Relaxed structures from a DFT study of the etch step (*O)2SiF2 + HF(g) + H2O(g) → (*O)SiF3 + *OH + H2O(g) (HF breaking the Si-O back bond, with H2O as the proton's relay) on amorphous SiO2 with 4.1 F per nm²

They can include metastable forms, forms that only their symmetry keeps from distorting, and reference structures, such as a clean host or a free molecule. Many lattices were held, and may come from another functional. Learned potentials proposed many of the starting structures, and made any amorphous part.

A slab (7 F, 9 H, 55 O and 29 Si atoms), relaxed in r2SCAN+rVV10 with the first 34 atoms held:
100
Lattice="12.0481 0 0 -0.1842 12.0409 0 0 0 25" pbc="T T F"
H 6.495 8.504 6
H 1.397 2.37 6.221
H 5.891 4.253 6.189
H 11.44 11.547 6.235
O 0.269 11.591 6.618
O 0.771 2.226 6.933
O 8.161 3.645 7.092
H 10.633 4.226 7.212
Si 6.606 3.958 7.436
Si 6.571 8.685 7.449
Si 0.771 0.764 7.654
O 7.192 10.182 7.744
H 2.94 4.14 7.884
Si 9.444 3.98 8.027
O 5.941 2.668 8.148
O 7.549 7.546 8.092
O 5.076 8.57 8.086
O 2.237 0.405 8.21
O 6.488 5.182 8.481
O 9.145 0.083 8.704
O 11.695 0.874 8.784
O 9.067 5.368 8.81
O 3.884 10.753 8.875
O 9.703 2.679 8.951
Si 7.654 6.183 8.968
Si 7.948 10.878 9.001
Si 3.326 0.06 9.347
Si 10.2 1.178 9.301
Si 4.285 9.267 9.312
O 8.806 9.659 9.647
O 2.968 8.441 9.835
O 6.863 11.426 10.101
O 5.329 9.28 10.562
O 2.308 11.819 10.685
Si 3.011 4.289 9.328
O 2.978 5.885 9.466
O 4.47 1.168 9.666
Si 5.365 2.522 9.67
O 4.387 3.757 9.987
O 1.812 3.551 10.137
O 7.316 6.461 10.515
Si 2.835 7.021 10.574
O 6.53 2.634 10.813
O 10.354 1.091 10.902
Si 9.178 9.466 11.222
O 1.39 6.79 11.288
O 10.67 9.994 11.507
O 11.746 3.276 11.557
O 4.118 7.026 11.577
Si 1.315 3.296 11.661
Si 7.112 11.503 11.706
O 9.06 3.18 11.757
O 9 7.964 11.754
Si 10.464 2.367 11.908
Si 4.97 8.384 11.909
Si 7.621 2.463 12.004
Si 7.66 7.054 11.978
Si 2.011 0.273 12.141
O 7.953 0.88 12.059
O 8.173 10.371 12.107
O 1.95 1.901 12.226
O 0.335 11.765 12.38
O 6.403 7.963 12.488
O 1.748 4.559 12.613
Si 1.202 6.09 12.747
O 5.854 11.351 12.725
Si 11.44 10.549 12.804
O 3.996 9.252 12.866
O 7.984 5.901 13.03
O 2.76 11.606 13.261
O 10.751 1.784 13.384
O 11.752 6.049 13.396
O 0.196 9.281 13.394
O 7.16 2.811 13.523
O 1.975 7.158 13.713
O 10.39 11.185 13.923
Si 3.365 10.264 13.955
Si 1.174 8.42 14.381
Si 5.886 11.39 14.361
Si 10.299 0.691 14.456
F 9.35 4.64 14.555
Si 8.372 5.986 14.638
O 8.769 0.976 14.836
Si 7.426 1.897 14.844
F 7.601 7.473 14.85
F 7.11 10.503 14.849
O 6.214 0.829 14.937
Si 11.364 6.396 14.946
O 2.277 9.485 14.875
O 4.547 10.739 14.94
H 9.755 9.886 14.975
O 9.817 6.878 15.072
H 9.632 8.16 15.331
O 0.17 7.711 15.442
H 8.382 9.216 15.378
O 9.343 9.211 15.566
F 11.184 0.824 15.746
F 7.405 5.32 15.709
F 11.732 5.205 15.892
F 7.412 2.751 16.144

A slab (7 F, 9 H, 55 O and 29 Si atoms), relaxed in r2SCAN+rVV10 with the first 34 atoms held:
100
Lattice="12.0481 0 0 -0.1842 12.0409 0 0 0 25" pbc="T T F"
H 6.495 8.504 6
H 1.397 2.37 6.221
H 5.891 4.253 6.189
H 11.44 11.547 6.235
O 0.269 11.591 6.618
O 0.771 2.226 6.933
O 8.161 3.645 7.092
H 10.633 4.226 7.212
Si 6.606 3.958 7.436
Si 6.571 8.685 7.449
Si 0.771 0.764 7.654
O 7.192 10.182 7.744
H 2.94 4.14 7.884
Si 9.444 3.98 8.027
O 5.941 2.668 8.148
O 7.549 7.546 8.092
O 5.076 8.57 8.086
O 2.237 0.405 8.21
O 6.488 5.182 8.481
O 9.145 0.083 8.704
O 11.695 0.874 8.784
O 9.067 5.368 8.81
O 3.884 10.753 8.875
O 9.703 2.679 8.951
Si 7.654 6.183 8.968
Si 7.948 10.878 9.001
Si 3.326 0.06 9.347
Si 10.2 1.178 9.301
Si 4.285 9.267 9.312
O 8.806 9.659 9.647
O 2.968 8.441 9.835
O 6.863 11.426 10.101
O 5.329 9.28 10.562
O 2.308 11.819 10.685
Si 3.018 4.297 9.328
O 3.019 5.892 9.457
O 4.474 1.163 9.662
Si 5.364 2.517 9.669
O 4.389 3.751 9.99
O 1.813 3.581 10.144
O 7.288 6.459 10.512
Si 2.845 7.019 10.572
O 6.525 2.62 10.818
O 10.337 1.085 10.903
Si 9.176 9.457 11.225
O 1.396 6.779 11.261
O 11.734 3.271 11.53
O 10.661 9.979 11.527
O 4.125 7.034 11.582
O 9.05 3.185 11.738
Si 1.303 3.312 11.662
O 8.98 7.942 11.729
Si 7.106 11.49 11.705
Si 10.457 2.367 11.896
Si 4.951 8.405 11.916
Si 7.622 2.448 12
Si 7.626 7.082 11.958
Si 1.989 0.28 12.135
O 7.944 0.866 12.083
O 8.158 10.352 12.103
O 1.94 1.911 12.214
O 0.307 11.785 12.355
O 6.391 7.997 12.517
O 1.696 4.573 12.628
Si 1.165 6.118 12.736
O 5.834 11.335 12.702
Si 11.42 10.569 12.822
O 3.97 9.271 12.858
O 7.813 5.917 13.052
O 11.699 6.132 13.321
O 2.728 11.614 13.268
O 10.706 1.834 13.394
O 0.219 9.328 13.404
O 7.202 2.826 13.529
O 1.959 7.181 13.687
O 10.368 11.236 13.906
Si 3.339 10.275 13.96
Si 5.873 11.374 14.338
Si 1.167 8.434 14.389
Si 10.291 0.716 14.465
Si 7.374 5.813 14.598
F 5.969 5.108 14.677
O 9.716 7.197 14.706
Si 7.402 1.887 14.848
Si 11.187 6.591 14.817
F 7.099 10.5 14.826
O 6.194 0.824 14.889
O 8.767 1.01 14.892
O 2.284 9.481 14.898
O 4.535 10.742 14.932
F 7.138 7.2 15.305
H 9.533 8.014 15.261
H 9.574 10.042 15.35
F 8.399 4.934 15.385
O 0.167 7.717 15.435
F 11.199 0.867 15.737
F 11.265 5.314 15.733
O 9.332 9.387 16.021
F 7.295 2.75 16.143
H 8.379 9.497 16.123

A slab (7 F, 9 H, 55 O and 29 Si atoms), relaxed in r2SCAN+rVV10 with the first 34 atoms held:
100
Lattice="12.0481 0 0 -0.1842 12.0409 0 0 0 25" pbc="T T F"
H 6.495 8.504 6
H 1.397 2.37 6.221
H 5.891 4.253 6.189
H 11.44 11.547 6.235
O 0.269 11.591 6.618
O 0.771 2.226 6.933
O 8.161 3.645 7.092
H 10.633 4.226 7.212
Si 6.606 3.958 7.436
Si 6.571 8.685 7.449
Si 0.771 0.764 7.654
O 7.192 10.182 7.744
H 2.94 4.14 7.884
Si 9.444 3.98 8.027
O 5.941 2.668 8.148
O 7.549 7.546 8.092
O 5.076 8.57 8.086
O 2.237 0.405 8.21
O 6.488 5.182 8.481
O 9.145 0.083 8.704
O 11.695 0.874 8.784
O 9.067 5.368 8.81
O 3.884 10.753 8.875
O 9.703 2.679 8.951
Si 7.654 6.183 8.968
Si 7.948 10.878 9.001
Si 3.326 0.06 9.347
Si 10.2 1.178 9.301
Si 4.285 9.267 9.312
O 8.806 9.659 9.647
O 2.968 8.441 9.835
O 6.863 11.426 10.101
O 5.329 9.28 10.562
O 2.308 11.819 10.685
Si 3.009 4.296 9.328
O 3.008 5.891 9.471
O 4.468 1.169 9.658
Si 5.355 2.519 9.659
O 4.384 3.757 9.997
O 1.803 3.579 10.137
O 7.312 6.445 10.523
Si 2.84 7.027 10.576
O 6.535 2.634 10.78
O 10.338 1.097 10.904
Si 9.194 9.484 11.219
O 1.393 6.799 11.273
O 11.733 3.28 11.538
O 10.671 10.033 11.489
O 4.134 7.025 11.581
Si 1.304 3.312 11.661
O 9.027 7.963 11.725
Si 7.102 11.484 11.71
O 9.044 3.181 11.764
Si 10.461 2.367 11.913
Si 4.967 8.406 11.935
Si 7.612 2.439 11.969
Si 7.675 7.096 11.951
Si 2.006 0.289 12.14
O 7.944 0.868 12.064
O 8.159 10.351 12.099
O 1.964 1.924 12.208
O 0.318 11.82 12.353
H 4.788 5.198 12.543
O 6.425 7.98 12.489
O 1.706 4.584 12.613
Si 1.164 6.119 12.738
O 5.849 11.338 12.724
O 3.953 9.296 12.813
Si 11.41 10.614 12.804
O 7.985 5.937 13.029
O 11.696 6.093 13.343
O 0.215 9.355 13.346
O 2.744 11.628 13.273
O 10.732 1.841 13.404
O 7.06 2.826 13.458
H 5.602 4.3 13.515
O 4.853 4.909 13.463
O 1.91 7.188 13.712
O 10.351 11.266 13.866
Si 3.35 10.273 13.956
H 4.827 6.284 14.305
Si 1.131 8.477 14.361
Si 5.897 11.365 14.368
Si 10.261 0.719 14.457
Si 8.535 5.681 14.514
F 9.171 4.234 14.56
F 4.766 7.183 14.628
O 8.733 1.083 14.828
Si 7.354 1.92 14.805
F 7.144 10.537 14.849
O 6.175 0.832 14.91
Si 11.3 6.482 14.889
O 9.702 6.707 14.94
O 2.259 9.502 14.877
O 4.55 10.717 14.93
O 0.061 7.8 15.387
F 7.354 5.745 15.532
F 11.119 0.856 15.764
F 11.685 5.279 15.825
F 7.254 2.886 16.03

A slab (7 F, 9 H, 55 O and 29 Si atoms), relaxed in r2SCAN+rVV10 with the first 34 atoms held:
100
Lattice="12.0481 0 0 -0.1842 12.0409 0 0 0 25" pbc="T T F"
H 6.495 8.504 6
H 1.397 2.37 6.221
H 5.891 4.253 6.189
H 11.44 11.547 6.235
O 0.269 11.591 6.618
O 0.771 2.226 6.933
O 8.161 3.645 7.092
H 10.633 4.226 7.212
Si 6.606 3.958 7.436
Si 6.571 8.685 7.449
Si 0.771 0.764 7.654
O 7.192 10.182 7.744
H 2.94 4.14 7.884
Si 9.444 3.98 8.027
O 5.941 2.668 8.148
O 7.549 7.546 8.092
O 5.076 8.57 8.086
O 2.237 0.405 8.21
O 6.488 5.182 8.481
O 9.145 0.083 8.704
O 11.695 0.874 8.784
O 9.067 5.368 8.81
O 3.884 10.753 8.875
O 9.703 2.679 8.951
Si 7.654 6.183 8.968
Si 7.948 10.878 9.001
Si 3.326 0.06 9.347
Si 10.2 1.178 9.301
Si 4.285 9.267 9.312
O 8.806 9.659 9.647
O 2.968 8.441 9.835
O 6.863 11.426 10.101
O 5.329 9.28 10.562
O 2.308 11.819 10.685
Si 3.012 4.284 9.33
O 2.99 5.881 9.484
O 4.478 1.162 9.626
Si 5.365 2.513 9.668
O 4.389 3.755 9.993
O 1.804 3.566 10.137
O 7.296 6.455 10.52
Si 2.828 7.027 10.576
O 6.604 2.673 10.722
O 10.334 1.093 10.904
Si 9.184 9.481 11.222
O 1.387 6.822 11.291
O 11.707 3.312 11.518
O 10.671 9.992 11.495
O 4.121 7.022 11.59
Si 1.276 3.312 11.651
O 8.996 7.964 11.742
Si 7.092 11.492 11.71
O 9.049 3.184 11.757
Si 10.458 2.371 11.904
Si 4.961 8.405 11.923
Si 7.609 2.453 11.964
Si 7.658 7.083 11.955
Si 1.995 0.293 12.133
O 7.917 0.875 12.076
O 8.158 10.361 12.098
O 1.872 1.917 12.223
O 0.311 11.794 12.32
F 4.604 1.956 12.453
H 4.58 5.106 12.546
O 6.388 7.935 12.527
O 1.693 4.586 12.603
H 4.575 2.893 12.713
Si 1.158 6.12 12.745
O 5.844 11.305 12.725
Si 11.419 10.594 12.794
O 3.978 9.251 12.878
O 7.969 5.915 13.026
O 4.712 4.37 13.162
O 11.691 6.109 13.35
O 0.239 9.345 13.342
O 2.708 11.599 13.268
O 10.749 1.833 13.389
O 7.137 2.855 13.478
H 5.616 4.45 13.493
O 1.917 7.168 13.741
O 10.369 11.249 13.863
Si 3.343 10.282 13.967
Si 10.29 0.709 14.444
Si 1.136 8.472 14.371
Si 5.89 11.384 14.363
Si 8.554 5.662 14.499
F 9.236 4.24 14.55
O 8.767 1.061 14.835
Si 7.399 1.918 14.8
O 6.207 0.844 14.905
Si 11.29 6.496 14.894
O 9.69 6.721 14.932
O 2.276 9.48 14.898
F 7.11 10.522 14.864
O 4.534 10.756 14.938
O 0.055 7.81 15.396
F 7.359 5.699 15.509
F 11.169 0.85 15.738
F 11.671 5.295 15.834
F 7.317 2.869 16.042

A slab (7 F, 9 H, 55 O and 29 Si atoms), relaxed in r2SCAN+rVV10 with the first 34 atoms held:
100
Lattice="12.0481 0 0 -0.1842 12.0409 0 0 0 25" pbc="T T F"
H 6.495 8.504 6
H 1.397 2.37 6.221
H 5.891 4.253 6.189
H 11.44 11.547 6.235
O 0.269 11.591 6.618
O 0.771 2.226 6.933
O 8.161 3.645 7.092
H 10.633 4.226 7.212
Si 6.606 3.958 7.436
Si 6.571 8.685 7.449
Si 0.771 0.764 7.654
O 7.192 10.182 7.744
H 2.94 4.14 7.884
Si 9.444 3.98 8.027
O 5.941 2.668 8.148
O 7.549 7.546 8.092
O 5.076 8.57 8.086
O 2.237 0.405 8.21
O 6.488 5.182 8.481
O 9.145 0.083 8.704
O 11.695 0.874 8.784
O 9.067 5.368 8.81
O 3.884 10.753 8.875
O 9.703 2.679 8.951
Si 7.654 6.183 8.968
Si 7.948 10.878 9.001
Si 3.326 0.06 9.347
Si 10.2 1.178 9.301
Si 4.285 9.267 9.312
O 8.806 9.659 9.647
O 2.968 8.441 9.835
O 6.863 11.426 10.101
O 5.329 9.28 10.562
O 2.308 11.819 10.685
Si 3.014 4.291 9.324
O 2.996 5.887 9.453
O 4.468 1.166 9.66
Si 5.359 2.517 9.66
O 4.385 3.753 9.99
O 1.809 3.564 10.132
O 7.344 6.443 10.53
Si 2.843 7.019 10.562
O 6.54 2.62 10.774
O 10.354 1.104 10.904
Si 9.172 9.479 11.227
O 1.392 6.793 11.262
O 11.743 3.295 11.542
O 10.648 10.04 11.515
O 4.115 7.022 11.577
O 9.044 3.19 11.744
Si 1.314 3.305 11.655
O 9.02 7.967 11.747
Si 7.098 11.502 11.71
Si 10.46 2.388 11.899
Si 4.974 8.377 11.911
Si 7.61 2.452 11.974
Si 7.688 7.065 11.984
Si 2.006 0.28 12.138
O 7.96 0.875 12.057
O 8.137 10.352 12.106
O 1.957 1.913 12.216
O 0.32 11.807 12.373
O 6.399 7.918 12.488
O 1.747 4.572 12.605
Si 1.191 6.102 12.718
O 5.836 11.375 12.723
Si 11.395 10.619 12.818
O 4.005 9.243 12.874
O 8.047 5.912 13.047
O 11.73 6.056 13.335
O 2.748 11.598 13.256
O 10.738 1.854 13.39
O 0.16 9.354 13.413
O 7.076 2.829 13.458
O 1.918 7.185 13.705
O 10.344 11.285 13.902
Si 3.366 10.263 13.956
Si 1.127 8.46 14.364
Si 5.885 11.417 14.366
Si 10.253 0.77 14.461
F 9.178 4.185 14.512
Si 8.546 5.654 14.555
O 8.726 1.094 14.836
Si 7.35 1.955 14.81
F 7.771 7.969 14.765
O 6.155 0.876 14.918
Si 11.397 6.354 14.909
O 2.264 9.485 14.87
F 7.147 10.615 14.853
O 4.549 10.742 14.937
O 9.819 6.51 15.089
H 8.445 8.523 15.231
H 9.698 10.064 15.215
O 0.079 7.744 15.402
F 7.385 5.561 15.594
F 11.129 0.895 15.759
F 11.963 5.177 15.783
O 9.495 9.354 15.845
H 10.318 8.857 15.947
F 7.277 2.877 16.068

A slab (7 F, 7 H, 54 O and 29 Si atoms), relaxed in r2SCAN+rVV10 with the first 34 atoms held:
97
Lattice="12.0481 0 0 -0.1842 12.0409 0 0 0 25" pbc="T T F"
H 6.495 8.504 6
H 1.397 2.37 6.221
H 5.891 4.253 6.189
H 11.44 11.547 6.235
O 0.269 11.591 6.618
O 0.771 2.226 6.933
O 8.161 3.645 7.092
H 10.633 4.226 7.212
Si 6.606 3.958 7.436
Si 6.571 8.685 7.449
Si 0.771 0.764 7.654
O 7.192 10.182 7.744
H 2.94 4.14 7.884
Si 9.444 3.98 8.027
O 5.941 2.668 8.148
O 7.549 7.546 8.092
O 5.076 8.57 8.086
O 2.237 0.405 8.21
O 6.488 5.182 8.481
O 9.145 0.083 8.704
O 11.695 0.874 8.784
O 9.067 5.368 8.81
O 3.884 10.753 8.875
O 9.703 2.679 8.951
Si 7.654 6.183 8.968
Si 7.948 10.878 9.001
Si 3.326 0.06 9.347
Si 10.2 1.178 9.301
Si 4.285 9.267 9.312
O 8.806 9.659 9.647
O 2.968 8.441 9.835
O 6.863 11.426 10.101
O 5.329 9.28 10.562
O 2.308 11.819 10.685
Si 3.016 4.294 9.33
O 2.999 5.888 9.476
O 4.471 1.164 9.662
Si 5.361 2.516 9.66
O 4.388 3.75 9.992
O 1.813 3.567 10.143
O 7.286 6.452 10.505
Si 2.84 7.026 10.581
O 6.548 2.62 10.777
O 10.355 1.109 10.904
Si 9.174 9.461 11.224
O 1.386 6.79 11.28
O 10.653 10 11.529
O 11.743 3.297 11.554
O 4.115 7.04 11.594
Si 1.317 3.307 11.666
O 9.009 7.932 11.68
Si 7.113 11.5 11.712
O 9.061 3.216 11.762
Si 10.472 2.377 11.91
Si 4.99 8.386 11.924
O 7.992 0.876 12.037
Si 7.626 2.445 11.967
Si 7.673 7.047 11.957
Si 1.993 0.271 12.137
O 8.133 10.332 12.1
O 1.943 1.905 12.221
O 0.315 11.778 12.365
O 6.418 7.922 12.522
O 1.733 4.573 12.621
Si 1.182 6.107 12.744
O 5.864 11.415 12.748
H 8.618 5.214 12.807
Si 11.393 10.589 12.837
O 4.046 9.267 12.896
O 7.974 5.893 13.039
O 2.745 11.6 13.252
O 10.713 1.859 13.41
O 11.729 6.057 13.406
O 0.178 9.336 13.432
O 7.147 2.84 13.462
O 1.939 7.188 13.706
O 10.344 11.274 13.886
Si 3.375 10.281 13.966
Si 1.15 8.457 14.39
Si 5.888 11.454 14.393
Si 10.261 0.727 14.467
F 8.724 8.464 14.46
Si 7.388 1.971 14.819
O 8.739 1.081 14.858
O 2.293 9.485 14.88
F 7.112 10.611 14.907
O 4.538 10.8 14.95
O 6.175 0.917 14.95
Si 11.487 6.325 15.011
O 9.921 6.35 15.352
O 0.158 7.723 15.456
Si 8.763 7.426 15.636
F 11.143 0.885 15.757
F 0.084 5.126 15.797
F 7.376 6.735 15.797
F 7.379 2.972 16.02
F 9.074 8.212 16.954

A slab (7 F, 7 H, 54 O and 29 Si atoms), relaxed in r2SCAN+rVV10 with the first 34 atoms held:
97
Lattice="12.0481 0 0 -0.1842 12.0409 0 0 0 25" pbc="T T F"
H 6.495 8.504 6
H 1.397 2.37 6.221
H 5.891 4.253 6.189
H 11.44 11.547 6.235
O 0.269 11.591 6.618
O 0.771 2.226 6.933
O 8.161 3.645 7.092
H 10.633 4.226 7.212
Si 6.606 3.958 7.436
Si 6.571 8.685 7.449
Si 0.771 0.764 7.654
O 7.192 10.182 7.744
H 2.94 4.14 7.884
Si 9.444 3.98 8.027
O 5.941 2.668 8.148
O 7.549 7.546 8.092
O 5.076 8.57 8.086
O 2.237 0.405 8.21
O 6.488 5.182 8.481
O 9.145 0.083 8.704
O 11.695 0.874 8.784
O 9.067 5.368 8.81
O 3.884 10.753 8.875
O 9.703 2.679 8.951
Si 7.654 6.183 8.968
Si 7.948 10.878 9.001
Si 3.326 0.06 9.347
Si 10.2 1.178 9.301
Si 4.285 9.267 9.312
O 8.806 9.659 9.647
O 2.968 8.441 9.835
O 6.863 11.426 10.101
O 5.329 9.28 10.562
O 2.308 11.819 10.685
Si 3.018 4.297 9.328
O 2.996 5.89 9.476
O 4.468 1.167 9.661
Si 5.358 2.518 9.658
O 4.391 3.756 9.99
O 1.82 3.566 10.141
O 7.275 6.462 10.506
Si 2.832 7.027 10.581
O 6.542 2.622 10.775
O 10.356 1.091 10.903
Si 9.172 9.461 11.227
O 1.377 6.794 11.277
O 11.748 3.287 11.533
O 10.651 9.996 11.537
O 4.107 7.041 11.597
O 9.067 3.192 11.705
Si 1.317 3.308 11.661
O 9.003 7.936 11.697
Si 7.105 11.499 11.711
Si 10.472 2.377 11.892
Si 7.639 2.458 11.948
Si 4.979 8.39 11.923
Si 7.671 7.05 11.958
Si 1.991 0.275 12.136
O 7.959 0.88 12.069
O 8.133 10.339 12.1
O 1.947 1.909 12.221
O 0.313 11.782 12.365
O 6.403 7.919 12.522
O 1.726 4.579 12.617
Si 1.173 6.114 12.743
O 5.847 11.391 12.733
Si 11.387 10.597 12.842
O 4.036 9.268 12.898
O 8.089 5.912 13.017
O 2.741 11.605 13.254
O 10.711 1.872 13.399
O 7.169 2.904 13.444
H 7.427 5.35 13.43
O 11.728 6.068 13.416
O 0.172 9.349 13.449
O 1.938 7.198 13.699
O 10.336 11.291 13.885
Si 3.371 10.287 13.967
Si 1.15 8.463 14.394
Si 5.881 11.468 14.374
Si 10.259 0.749 14.459
F 8.721 8.468 14.506
Si 7.386 1.997 14.79
O 6.167 0.948 14.886
O 8.738 1.116 14.857
O 2.295 9.489 14.886
F 7.113 10.647 14.905
O 4.537 10.814 14.947
Si 11.494 6.325 15.019
O 9.937 6.354 15.399
O 0.169 7.723 15.466
Si 8.729 7.376 15.633
F 7.361 6.613 15.656
F 11.139 0.906 15.751
F 0.097 5.124 15.797
F 7.339 2.995 15.996
F 8.887 8.109 17.007

A slab (7 F, 7 H, 54 O and 29 Si atoms), relaxed in r2SCAN+rVV10 with the first 34 atoms held:
97
Lattice="12.0481 0 0 -0.1842 12.0409 0 0 0 25" pbc="T T F"
H 6.495 8.504 6
H 1.397 2.37 6.221
H 5.891 4.253 6.189
H 11.44 11.547 6.235
O 0.269 11.591 6.618
O 0.771 2.226 6.933
O 8.161 3.645 7.092
H 10.633 4.226 7.212
Si 6.606 3.958 7.436
Si 6.571 8.685 7.449
Si 0.771 0.764 7.654
O 7.192 10.182 7.744
H 2.94 4.14 7.884
Si 9.444 3.98 8.027
O 5.941 2.668 8.148
O 7.549 7.546 8.092
O 5.076 8.57 8.086
O 2.237 0.405 8.21
O 6.488 5.182 8.481
O 9.145 0.083 8.704
O 11.695 0.874 8.784
O 9.067 5.368 8.81
O 3.884 10.753 8.875
O 9.703 2.679 8.951
Si 7.654 6.183 8.968
Si 7.948 10.878 9.001
Si 3.326 0.06 9.347
Si 10.2 1.178 9.301
Si 4.285 9.267 9.312
O 8.806 9.659 9.647
O 2.968 8.441 9.835
O 6.863 11.426 10.101
O 5.329 9.28 10.562
O 2.308 11.819 10.685
Si 3.007 4.297 9.331
O 2.992 5.892 9.472
O 4.47 1.164 9.659
Si 5.356 2.518 9.66
O 4.379 3.75 9.989
O 1.8 3.586 10.151
O 7.295 6.482 10.499
Si 2.84 7.027 10.582
O 6.536 2.62 10.784
O 10.339 1.115 10.906
Si 9.178 9.469 11.226
O 1.388 6.802 11.286
O 10.654 10.021 11.515
O 11.724 3.298 11.556
O 4.123 7.031 11.586
Si 1.298 3.32 11.672
O 9.008 7.953 11.734
Si 7.107 11.494 11.708
O 9.033 3.211 11.788
Si 10.453 2.379 11.919
Si 4.99 8.38 11.921
O 7.975 0.87 12.05
Si 7.598 2.436 11.987
Si 7.675 7.045 11.962
Si 2.001 0.286 12.137
O 8.139 10.339 12.101
O 1.945 1.922 12.216
O 0.32 11.803 12.365
O 6.415 7.913 12.533
O 1.694 4.588 12.636
H 8.582 5.139 12.661
O 5.853 11.379 12.731
Si 1.165 6.131 12.753
Si 11.398 10.608 12.824
O 4.023 9.258 12.874
O 7.995 5.839 12.981
O 2.762 11.617 13.249
O 10.71 1.849 13.41
O 11.706 6.128 13.403
O 0.2 9.355 13.389
O 7.083 2.803 13.479
O 1.935 7.201 13.718
O 10.345 11.275 13.882
Si 3.379 10.282 13.951
Si 1.152 8.489 14.377
Si 5.908 11.388 14.375
Si 10.255 0.728 14.472
Si 7.357 1.93 14.83
F 9.18 4.106 14.843
F 7.146 10.539 14.844
O 6.18 0.839 14.949
O 8.734 1.083 14.873
O 2.289 9.512 14.875
O 4.56 10.74 14.941
Si 11.454 6.426 15.002
O 9.886 6.506 15.349
O 0.145 7.801 15.452
F 7.393 5.808 15.727
F 11.138 0.879 15.762
F 0.027 5.215 15.801
Si 8.874 5.336 15.792
F 7.236 2.879 16.075
F 9.175 4.878 17.257
